Relaxed structures: Cu(111) on YPO4(100) (zircon structure)

The metal film is strained to fit the substrate, and the learned potential PET-MAD placed it. DFT then relaxed the substrate's upper half and the film's two nearest planes, with the rest of the film rigid.

The substrate's slab alone (48 O, 12 P and 12 Y atoms), relaxed in r2SCAN+rVV10:
72
Lattice="6.0188 6.8764 0 -6.0188 6.8764 0 0 0 28.4377" pbc="T T F"
O -2.498 3.437 5.5
O -2.018 6.876 5.5
O 4 6.876 5.5
O -2.498 10.314 5.5
O -0.482 2.251 6.607
P -1.488 3.439 6.621
O -0.484 4.627 6.606
O -4.032 5.688 6.609
O 1.987 5.688 6.609
P -3.027 6.876 6.622
P 2.992 6.876 6.622
O -4.031 8.064 6.608
O 1.987 8.064 6.608
O -0.482 9.127 6.607
P -1.488 10.315 6.621
O -0.484 11.503 6.606
Y 1.598 3.438 6.745
Y -0.095 6.877 6.743
Y 5.924 6.877 6.743
Y 1.598 10.315 6.745
O -2.38 3.438 7.911
O -2.133 6.876 7.91
O 3.885 6.877 7.91
O -2.38 10.314 7.911
O 0.965 3.439 8.935
O -5.48 6.876 8.936
O 0.538 6.876 8.936
O 0.965 10.316 8.935
O -0.959 2.233 10.14
Y -3.009 3.438 10.14
P 0 3.438 10.14
Y 3.009 3.438 10.14
O -0.959 4.644 10.14
O -3.556 5.671 10.14
O 2.463 5.671 10.14
P -4.514 6.876 10.14
Y -1.505 6.876 10.14
P 1.505 6.876 10.14
Y 4.514 6.876 10.14
O -3.556 8.082 10.14
O 2.463 8.082 10.14
O -0.959 9.109 10.14
P 0 10.315 10.14
O -0.959 11.52 10.14
O 0.966 3.439 11.346
O -5.481 6.876 11.346
O 0.538 6.876 11.346
O 0.966 10.315 11.346
O -2.38 3.437 12.37
O -2.132 6.874 12.37
O 3.887 6.874 12.37
O -2.38 10.313 12.37
Y 1.599 3.437 13.537
Y -0.094 6.875 13.538
Y 5.925 6.875 13.538
Y 1.599 10.314 13.537
O -0.481 2.25 13.673
P -1.487 3.437 13.659
O -0.483 4.626 13.673
O -4.031 5.688 13.672
O 1.988 5.688 13.672
P -3.026 6.875 13.658
P 2.993 6.875 13.658
O -4.031 8.063 13.668
O 1.988 8.063 13.668
O -0.481 9.127 13.673
P -1.487 10.313 13.659
O -0.483 11.502 13.673
O -2.497 3.434 14.78
O -2.017 6.877 14.781
O 4.002 6.877 14.781
O -2.497 10.31 14.78

The strained film alone (60 Cu atoms), relaxed in r2SCAN+rVV10:
60
Lattice="6.0188 6.8764 0 -6.0188 6.8764 0 0 0 28.4377" pbc="T T F"
Cu 0.464 0.6 17.02
Cu -0.739 2.892 17.02
Cu 1.668 2.892 17.02
Cu -4.351 5.184 17.02
Cu -1.943 5.184 17.02
Cu 0.464 5.184 17.02
Cu 2.872 5.184 17.02
Cu -3.147 7.476 17.02
Cu -0.739 7.476 17.02
Cu 1.668 7.476 17.02
Cu 4.076 7.476 17.02
Cu -1.943 9.768 17.02
Cu 0.464 9.768 17.02
Cu 2.872 9.768 17.02
Cu -0.739 12.06 17.02
Cu -0.74 1.457 19.052
Cu -1.944 3.749 19.052
Cu 0.464 3.749 19.052
Cu 2.871 3.749 19.052
Cu -3.148 6.041 19.052
Cu -0.74 6.041 19.052
Cu 1.668 6.041 19.052
Cu 4.075 6.041 19.052
Cu -4.351 8.334 19.052
Cu -1.944 8.334 19.052
Cu 0.464 8.334 19.052
Cu 2.871 8.334 19.052
Cu -0.74 10.626 19.052
Cu 1.668 10.626 19.052
Cu 0.464 12.918 19.052
Cu -1.943 2.311 21.095
Cu 0.464 2.311 21.095
Cu -3.147 4.604 21.095
Cu -0.74 4.604 21.095
Cu 1.668 4.604 21.095
Cu -4.351 6.896 21.095
Cu -1.943 6.896 21.095
Cu 0.464 6.896 21.095
Cu 2.872 6.896 21.095
Cu 5.279 6.896 21.095
Cu -3.147 9.188 21.095
Cu -0.74 9.188 21.095
Cu 1.668 9.188 21.095
Cu -1.943 11.48 21.095
Cu 0.464 11.48 21.095
Cu 0.464 0.783 23.151
Cu -0.74 3.075 23.151
Cu 1.668 3.075 23.151
Cu -4.351 5.368 23.151
Cu -1.943 5.368 23.151
Cu 0.464 5.368 23.151
Cu 2.872 5.368 23.151
Cu -3.147 7.66 23.151
Cu -0.74 7.66 23.151
Cu 1.668 7.66 23.151
Cu 4.076 7.66 23.151
Cu -1.943 9.952 23.151
Cu 0.464 9.952 23.151
Cu 2.872 9.952 23.151
Cu -0.74 12.244 23.151
